Relaxed crystal structures

Cr2Se2BrCl (Pmm2), relaxed in r2SCAN+rVV10:
{"group": "Pmm2", "cell": {"a": 3.565, "b": 5.037, "c": 7.513}, "sites": [["Cr", "1a", 0, 0, 0], ["Cr", "1d", 0.5, 0.5, 0.2851], ["Se", "1b", 0, 0.5, 0.0516], ["Se", "1c", 0.5, 0, 0.2344], ["Br", "1b", 0, 0.5, 0.5192], ["Cl", "1c", 0.5, 0, 0.7892]]}

Cr2Se3 (P63/mcm), relaxed in r2SCAN+rVV10:
{"group": "P6_3/mcm", "cell": {"a": 6.108, "c": 5.894}, "sites": [["Cr", "4d", "1/3", "2/3", 0], ["Se", "6g", 0.3194, 0, 0.25]]}

Cr2Se3 (R-3c), relaxed in r2SCAN+rVV10:
{"group": "R-3c", "cell": {"a": 6.343, "c": 17.037}, "sites": [["Cr", "12c", 0, 0, 0.3458], ["Se", "18e", 0.3085, 0, 0.25]]}

Cr2SeCl2 (P63/mmc), relaxed in r2SCAN+rVV10:
{"group": "P6_3/mmc", "cell": {"a": 3.688, "c": 17.51}, "sites": [["Cr", "4e", 0, 0, 0.1597], ["Se", "2c", "1/3", "2/3", 0.25], ["Cl", "4f", "1/3", "2/3", 0.5844]]}

CrBr2 (C2/m), relaxed in r2SCAN+rVV10:
{"group": "C2/m", "cell": {"a": 7.066, "b": 3.61, "c": 6.237, "beta": 94.52}, "sites": [["Cr", "2a", 0, 0, 0], ["Br", "4i", 0.649, 0, 0.2436]]}
